Relaxed structures from a DFT study of interstitial N in Si (Fd-3m)

They can include metastable forms, forms that only their symmetry keeps from distorting, and reference structures, such as a clean host or a free molecule. Many lattices were held, and may come from another functional. Learned potentials proposed many of the starting structures, and made any amorphous part.

A supercell with the defect (1 N and 64 Si atoms, charge -1), relaxed in r2SCAN:
65
Lattice="10.8884 0 0 0 0 10.8885 0 -10.8885 0" pbc="T T T"
Si 6.28 -4.941 0.414
Si 6.125 -10.213 0.684
Si 0.623 -10.14 0.667
Si 3.446 -7.462 0.67
Si 8.841 -7.48 0.664
Si 0.694 -4.758 0.69
Si 8.857 -2.052 0.679
Si 3.268 -1.899 0.756
N 4.954 -4.079 0.868
Si 4.767 -8.843 2.041
Si 10.18 -8.811 2.032
Si 2.081 -6.093 2.047
Si 7.506 -6.126 2.021
Si 10.218 -3.397 2.048
Si 7.477 -0.697 2.039
Si 1.929 -0.557 2.064
Si 4.498 -3.221 2.196
Si 3.387 -10.183 3.414
Si 8.833 -10.204 3.389
Si 0.693 -7.469 3.378
Si 6.12 -7.467 3.392
Si 8.844 -4.76 3.398
Si 0.659 -2.019 3.425
Si 6.105 -2.038 3.424
Si 3.328 -4.731 3.519
Si 10.22 -6.117 4.749
Si 2.033 -8.823 4.769
Si 7.472 -8.845 4.75
Si 4.759 -6.113 4.773
Si 1.988 -3.374 4.832
Si 7.481 -3.404 4.764
Si 4.748 -0.684 4.759
Si 10.181 -0.668 4.777
Si 0.683 -10.21 6.131
Si 6.119 -10.241 6.097
Si 3.4 -7.479 6.135
Si 8.862 -7.497 6.1
Si 0.667 -4.766 6.143
Si 6.131 -4.771 6.135
Si 8.833 -2.047 6.138
Si 3.402 -2.038 6.155
Si 4.751 -8.914 7.427
Si 10.215 -8.848 7.488
Si 2.061 -6.094 7.503
Si 7.509 -6.147 7.465
Si 4.775 -3.411 7.501
Si 10.228 -3.4 7.472
Si 2.04 -0.681 7.511
Si 7.462 -0.697 7.5
Si 6.15 -7.611 8.733
Si 8.855 -10.233 8.841
Si 0.705 -7.488 8.844
Si 8.915 -4.791 8.792
Si 3.415 -10.225 8.869
Si 3.451 -4.777 8.894
Si 0.701 -2.076 8.869
Si 6.132 -2.075 8.887
Si 4.844 -6.269 10.074
Si 7.605 -3.434 10.134
Si 7.498 -8.873 10.193
Si 2.066 -8.831 10.218
Si 10.238 -6.13 10.204
Si 10.221 -0.69 10.207
Si 2.091 -3.397 10.255
Si 4.755 -0.704 10.251

A supercell with the defect (1 N and 64 Si atoms, charge -1), relaxed in HSE06:
65
Lattice="10.8884 0 0 0 0 10.8885 0 -10.8885 0" pbc="T T T"
Si 6.273 -4.939 0.415
Si 6.126 -10.213 0.685
Si 0.621 -10.138 0.666
Si 3.446 -7.462 0.671
Si 8.838 -7.478 0.664
Si 0.695 -4.758 0.691
Si 8.859 -2.051 0.679
Si 3.269 -1.899 0.757
N 4.941 -4.083 0.857
Si 4.767 -8.843 2.042
Si 10.179 -8.809 2.032
Si 2.082 -6.092 2.047
Si 7.503 -6.125 2.022
Si 10.219 -3.396 2.049
Si 7.479 -0.696 2.04
Si 1.928 -0.555 2.064
Si 4.499 -3.225 2.188
Si 3.386 -10.184 3.414
Si 8.834 -10.204 3.39
Si 0.693 -7.469 3.377
Si 6.12 -7.468 3.394
Si 8.845 -4.761 3.399
Si 0.66 -2.019 3.425
Si 6.105 -2.04 3.421
Si 3.33 -4.73 3.518
Si 10.221 -6.117 4.749
Si 2.033 -8.823 4.769
Si 7.473 -8.845 4.751
Si 4.759 -6.114 4.774
Si 1.99 -3.374 4.832
Si 7.481 -3.403 4.764
Si 4.748 -0.686 4.757
Si 10.183 -0.668 4.777
Si 0.683 -10.21 6.132
Si 6.119 -10.244 6.096
Si 3.398 -7.479 6.135
Si 8.862 -7.497 6.101
Si 0.667 -4.766 6.144
Si 6.132 -4.771 6.135
Si 8.833 -2.047 6.139
Si 3.402 -2.038 6.156
Si 4.75 -8.916 7.425
Si 10.215 -8.847 7.488
Si 2.062 -6.092 7.504
Si 7.509 -6.147 7.466
Si 4.775 -3.411 7.502
Si 10.228 -3.4 7.472
Si 2.04 -0.681 7.511
Si 7.462 -0.697 7.5
Si 6.149 -7.613 8.731
Si 8.855 -10.233 8.841
Si 0.706 -7.488 8.844
Si 8.915 -4.791 8.794
Si 3.415 -10.225 8.87
Si 3.453 -4.776 8.896
Si 0.702 -2.077 8.87
Si 6.133 -2.075 8.888
Si 4.845 -6.269 10.074
Si 7.605 -3.434 10.137
Si 7.498 -8.872 10.192
Si 2.067 -8.83 10.218
Si 10.238 -6.13 10.205
Si 10.222 -0.689 10.205
Si 2.093 -3.397 10.257
Si 4.755 -0.704 10.251

A supercell with the defect (1 N and 64 Si atoms, charge -1), relaxed in PBEsol:
65
Lattice="10.8884 0 0 0 0 10.8885 0 -10.8885 0" pbc="T T T"
Si 6.27 -4.928 0.407
Si 6.126 -10.211 0.684
Si 0.614 -10.128 0.661
Si 3.448 -7.46 0.673
Si 8.822 -7.461 0.667
Si 0.696 -4.757 0.692
Si 8.866 -2.043 0.684
N 4.892 -4.078 0.807
Si 3.266 -1.893 0.756
Si 4.767 -8.844 2.042
Si 10.169 -8.8 2.029
Si 2.084 -6.092 2.049
Si 7.485 -6.106 2.031
Si 7.482 -0.691 2.04
Si 10.221 -3.396 2.051
Si 1.92 -0.545 2.064
Si 4.491 -3.233 2.189
Si 3.388 -10.186 3.415
Si 8.838 -10.202 3.392
Si 0.696 -7.472 3.374
Si 6.12 -7.472 3.398
Si 8.849 -4.759 3.403
Si 6.115 -2.056 3.407
Si 0.666 -2.02 3.425
Si 3.334 -4.742 3.527
Si 10.225 -6.122 4.747
Si 4.752 -0.701 4.743
Si 2.033 -8.825 4.771
Si 7.476 -8.846 4.754
Si 4.763 -6.123 4.782
Si 1.993 -3.373 4.835
Si 7.486 -3.406 4.768
Si 10.185 -0.67 4.778
Si 6.118 -10.251 6.087
Si 0.684 -10.211 6.133
Si 3.392 -7.478 6.141
Si 8.864 -7.496 6.103
Si 0.665 -4.767 6.142
Si 6.133 -4.772 6.138
Si 8.831 -2.042 6.143
Si 3.407 -2.037 6.158
Si 4.744 -8.926 7.418
Si 10.217 -8.847 7.49
Si 2.062 -6.085 7.51
Si 7.51 -6.146 7.47
Si 4.777 -3.413 7.503
Si 10.226 -3.398 7.471
Si 2.04 -0.682 7.513
Si 7.459 -0.693 7.504
Si 6.151 -7.623 8.722
Si 8.857 -10.231 8.843
Si 0.709 -7.488 8.845
Si 8.918 -4.793 8.798
Si 3.416 -10.23 8.874
Si 3.457 -4.774 8.903
Si 0.706 -2.085 8.87
Si 6.136 -2.076 8.889
Si 4.845 -6.276 10.071
Si 7.614 -3.424 10.141
Si 7.498 -8.869 10.194
Si 2.072 -8.829 10.218
Si 10.24 -6.132 10.209
Si 10.227 -0.69 10.201
Si 2.1 -3.399 10.261
Si 4.759 -0.708 10.252

A supercell with the defect (1 N and 64 Si atoms, charge -1), relaxed in RPBE:
65
Lattice="10.8884 0 0 0 0 10.8885 0 -10.8885 0" pbc="T T T"
Si 6.277 -4.936 0.409
Si 6.126 -10.212 0.684
Si 0.618 -10.132 0.663
Si 3.447 -7.462 0.672
Si 8.83 -7.469 0.666
Si 0.696 -4.758 0.691
Si 8.864 -2.046 0.681
N 4.906 -4.079 0.821
Si 3.267 -1.894 0.757
Si 4.767 -8.844 2.042
Si 10.174 -8.805 2.031
Si 2.083 -6.094 2.048
Si 7.494 -6.115 2.029
Si 10.22 -3.397 2.049
Si 7.48 -0.694 2.04
Si 1.923 -0.549 2.065
Si 4.494 -3.227 2.195
Si 3.388 -10.185 3.415
Si 8.836 -10.203 3.391
Si 0.695 -7.471 3.376
Si 6.12 -7.47 3.396
Si 8.848 -4.759 3.401
Si 0.663 -2.019 3.425
Si 6.112 -2.048 3.415
Si 3.332 -4.739 3.525
Si 10.223 -6.12 4.748
Si 2.033 -8.824 4.771
Si 7.474 -8.846 4.752
Si 4.762 -6.121 4.78
Si 1.991 -3.373 4.833
Si 7.484 -3.406 4.767
Si 4.75 -0.693 4.751
Si 10.184 -0.669 4.778
Si 0.684 -10.211 6.132
Si 6.12 -10.246 6.092
Si 3.395 -7.479 6.139
Si 8.863 -7.496 6.101
Si 0.666 -4.767 6.143
Si 6.133 -4.772 6.137
Si 8.832 -2.044 6.14
Si 3.405 -2.038 6.157
Si 4.747 -8.922 7.422
Si 10.215 -8.847 7.489
Si 2.062 -6.089 7.507
Si 7.509 -6.147 7.468
Si 4.775 -3.412 7.503
Si 10.227 -3.397 7.471
Si 2.04 -0.682 7.512
Si 7.461 -0.695 7.502
Si 6.151 -7.619 8.726
Si 8.856 -10.232 8.842
Si 0.707 -7.488 8.845
Si 8.917 -4.792 8.795
Si 3.416 -10.228 8.872
Si 3.454 -4.776 8.9
Si 0.704 -2.08 8.87
Si 6.134 -2.074 8.888
Si 4.844 -6.275 10.072
Si 7.611 -3.426 10.138
Si 7.498 -8.871 10.194
Si 2.069 -8.83 10.218
Si 10.238 -6.131 10.207
Si 10.225 -0.689 10.203
Si 2.096 -3.398 10.259
Si 4.757 -0.706 10.251
